Relaxed structures: Im-3m V(100) on Cmcm InBr(010)

9 cells of V(100) on 4 of InBr(010), with [010] along [100]; the film is strained by +1.6% and +0.7% in the plane and −1.1% along its normal. The learned potential PET-MAD placed the film on the substrate, for up to three pairs of terminations. DFT then relaxed up to 6 Å on each side of the interface, with the rest of the substrate held and the rest of the film rigid, and the same atoms of each slab alone.

The interface (Br32In32V72), relaxed in r2SCAN+rVV10:
136
Lattice="8.9983 0 0 0 9.0797 0 0 0 48" pbc="T T F"
In 0.002 3.402 7.151
In 4.501 3.402 7.151
In 0.002 7.942 7.151
In 4.501 7.942 7.151
Br 2.249 1.142 7.739
Br 6.748 1.142 7.739
Br 2.249 5.682 7.739
Br 6.748 5.682 7.739
Br 0 3.412 10.142
Br 4.5 3.412 10.142
Br 0 7.952 10.142
Br 4.5 7.952 10.142
In 2.25 1.138 10.722
In 6.75 1.138 10.722
In 2.25 5.678 10.722
In 6.75 5.678 10.722
In 2.25 3.405 13.294
In 6.749 3.405 13.294
In 2.25 7.945 13.294
In 6.749 7.945 13.294
Br 0 1.135 13.888
Br 4.499 1.135 13.888
Br 0 5.675 13.888
Br 4.499 5.675 13.888
Br 2.25 3.405 16.279
Br 6.749 3.405 16.279
Br 2.25 7.945 16.279
Br 6.749 7.945 16.279
In 0 1.135 16.873
In 4.499 1.135 16.873
In 0 5.675 16.873
In 4.499 5.675 16.873
In 0 3.405 19.402
In 4.499 3.405 19.402
In 0 7.945 19.402
In 4.499 7.945 19.402
Br 2.25 1.135 19.996
Br 6.749 1.135 19.996
Br 2.25 5.675 19.996
Br 6.749 5.675 19.996
Br 0 3.405 22.387
Br 4.499 3.405 22.387
Br 0 7.945 22.387
Br 4.499 7.945 22.387
In 2.25 1.135 22.981
In 6.749 1.135 22.981
In 2.25 5.675 22.981
In 6.749 5.675 22.981
In 6.598 3.464 25.317
In 2.236 7.998 25.402
In 6.708 8.155 25.546
Br 0.169 1.052 25.798
Br 8.809 6.119 25.843
In 1.843 3.725 26.033
Br 4.532 5.357 26.224
Br 4.165 1.475 26.286
In 7.211 0.236 28.333
Br 7.406 3.132 28.425
Br 2.884 7.658 28.51
Br 6.782 6.391 28.697
In 4.094 4.357 28.94
In 4.512 1.318 29.137
In 1.181 4.754 29.072
Br 1.12 1.323 29.437
V 5.987 3.126 30.663
V 8.382 6.232 30.686
V 2.885 6.257 30.723
V 5.943 8.553 30.739
V 2.71 2.849 30.831
V 8.607 2.95 30.771
V 5.619 5.832 30.781
V 2.698 8.878 30.797
V 8.625 8.909 30.91
V 1.245 4.534 32.031
V 4.282 1.409 32.055
V 7.217 1.436 32.11
V 1.243 1.458 32.169
V 4.213 4.436 32.162
V 7.264 4.473 32.19
V 1.253 7.494 32.188
V 4.229 7.505 32.233
V 7.241 7.45 32.344
V 2.778 2.986 33.546
V 2.755 0.003 33.643
V 5.738 2.937 33.609
V 8.799 2.989 33.61
V 2.732 5.972 33.619
V 8.804 5.955 33.638
V 8.817 0.017 33.688
V 5.708 5.915 33.678
V 5.722 9.079 33.65
V 1.282 1.499 35.12
V 4.288 1.469 35.079
V 7.264 1.477 35.121
V 1.271 4.519 35.071
V 4.269 4.483 35.111
V 1.274 7.522 35.147
V 7.274 4.473 35.151
V 4.261 7.534 35.161
V 7.277 7.53 35.192
V 2.777 2.99 36.564
V 5.776 2.99 36.564
V 8.775 2.99 36.564
V 2.777 6.017 36.564
V 5.776 6.017 36.564
V 8.775 6.017 36.564
V 2.777 9.043 36.564
V 5.776 9.043 36.564
V 8.775 9.043 36.564
V 1.276 1.476 38.074
V 4.276 1.476 38.074
V 7.275 1.476 38.074
V 1.276 4.503 38.074
V 4.276 4.503 38.074
V 7.275 4.503 38.074
V 1.276 7.529 38.074
V 4.276 7.529 38.074
V 7.275 7.529 38.074
V 2.776 2.987 39.56
V 5.776 2.987 39.56
V 8.775 2.987 39.56
V 2.776 6.014 39.56
V 5.776 6.014 39.56
V 8.775 6.014 39.56
V 2.776 9.04 39.56
V 5.776 9.04 39.56
V 8.775 9.04 39.56
V 1.275 1.472 40.87
V 4.275 1.472 40.87
V 7.274 1.472 40.87
V 1.275 4.498 40.87
V 4.275 4.498 40.87
V 7.274 4.498 40.87
V 1.275 7.525 40.87
V 4.275 7.525 40.87
V 7.274 7.525 40.87

The strained slab of Im-3m V(100) alone (V72), relaxed in r2SCAN+rVV10:
72
Lattice="8.9983 0 0 0 9.0797 0 0 0 23.04" pbc="T T F"
V 2.773 2.953 6.521
V 5.772 2.953 6.521
V 8.772 2.953 6.521
V 2.773 5.979 6.521
V 5.772 5.979 6.521
V 8.772 5.979 6.521
V 2.773 9.006 6.521
V 5.772 9.006 6.521
V 8.772 9.006 6.521
V 1.274 1.441 7.796
V 4.274 1.441 7.796
V 7.273 1.441 7.796
V 1.274 4.468 7.796
V 4.274 4.468 7.796
V 7.273 4.468 7.796
V 1.274 7.494 7.796
V 4.274 7.494 7.796
V 7.273 7.494 7.796
V 2.775 2.955 9.273
V 5.774 2.955 9.273
V 8.774 2.955 9.273
V 2.775 5.982 9.273
V 5.774 5.982 9.273
V 8.774 5.982 9.273
V 2.775 9.008 9.273
V 5.774 9.008 9.273
V 8.774 9.008 9.273
V 1.276 1.443 10.796
V 4.275 1.443 10.796
V 7.275 1.443 10.796
V 1.276 4.47 10.796
V 4.275 4.47 10.796
V 7.275 4.47 10.796
V 1.276 7.496 10.796
V 4.275 7.496 10.796
V 7.275 7.496 10.796
V 2.776 2.957 12.231
V 5.776 2.957 12.231
V 8.775 2.957 12.231
V 2.776 5.984 12.231
V 5.776 5.984 12.231
V 8.775 5.984 12.231
V 2.776 9.01 12.231
V 5.776 9.01 12.231
V 8.775 9.01 12.231
V 1.276 1.443 13.741
V 4.275 1.443 13.741
V 7.275 1.443 13.741
V 1.276 4.47 13.741
V 4.275 4.47 13.741
V 7.275 4.47 13.741
V 1.276 7.496 13.741
V 4.275 7.496 13.741
V 7.275 7.496 13.741
V 2.776 2.954 15.228
V 5.775 2.954 15.228
V 8.775 2.954 15.228
V 2.776 5.98 15.228
V 5.775 5.98 15.228
V 8.775 5.98 15.228
V 2.776 9.007 15.228
V 5.775 9.007 15.228
V 8.775 9.007 15.228
V 1.275 1.438 16.537
V 4.274 1.438 16.537
V 7.274 1.438 16.537
V 1.275 4.465 16.537
V 4.274 4.465 16.537
V 7.274 4.465 16.537
V 1.275 7.492 16.537
V 4.274 7.492 16.537
V 7.274 7.492 16.537
